Relaxed structures from a DFT study of the recoil ejection of F from the surface of initially bare TiN(100), then modified (added F: 5.6 per nm²)

They can include metastable forms, forms that only their symmetry keeps from distorting, and reference structures, such as a clean host or a free molecule. Many lattices were held, and may come from another functional. Learned potentials proposed many of the starting structures, and made any amorphous part.

A slab (4 F, 32 N and 32 Ti atoms), relaxed in r2SCAN with the first 32 atoms held:
68
Lattice="8.4487 0 0 0 8.4487 0 0 0 22.3" pbc="T T F"
N 0 0 2
Ti 2.112 0 2
N 4.224 0 2
Ti 6.337 0 2
Ti 0 2.112 2
N 2.112 2.112 2
Ti 4.224 2.112 2
N 6.337 2.112 2
N 0 4.224 2
Ti 2.112 4.224 2
N 4.224 4.224 2
Ti 6.337 4.224 2
Ti 0 6.337 2
N 2.112 6.337 2
Ti 4.224 6.337 2
N 6.337 6.337 2
Ti 0 0 4.112
N 2.112 0 4.112
Ti 4.224 0 4.112
N 6.337 0 4.112
N 0 2.112 4.112
Ti 2.112 2.112 4.112
N 4.224 2.112 4.112
Ti 6.337 2.112 4.112
Ti 0 4.224 4.112
N 2.112 4.224 4.112
Ti 4.224 4.224 4.112
N 6.337 4.224 4.112
N 0 6.337 4.112
Ti 2.112 6.337 4.112
N 4.224 6.337 4.112
Ti 6.337 6.337 4.112
N 0 0 6.254
Ti 2.112 0 6.29
N 4.224 0 6.254
Ti 6.337 0 6.29
Ti 0 2.112 6.29
N 2.112 2.112 6.293
Ti 4.224 2.112 6.29
N 6.337 2.112 6.293
N 0 4.224 6.254
Ti 2.112 4.224 6.29
N 4.224 4.224 6.254
Ti 6.337 4.224 6.29
Ti 0 6.337 6.29
N 2.112 6.337 6.293
Ti 4.224 6.337 6.29
N 6.337 6.337 6.293
Ti 0 0 8.288
Ti 4.224 0 8.288
Ti 0 4.224 8.288
Ti 4.224 4.224 8.288
N 2.112 0 8.38
N 6.337 0 8.38
N 0 2.112 8.38
N 4.224 2.112 8.38
N 2.112 4.224 8.38
N 6.337 4.224 8.38
N 0 6.337 8.38
N 4.224 6.337 8.38
Ti 2.112 2.112 8.642
Ti 6.336 2.112 8.642
Ti 2.112 6.337 8.642
Ti 6.337 6.337 8.642
F 2.112 2.112 10.434
F 6.336 2.112 10.434
F 2.112 6.337 10.434
F 6.337 6.337 10.434
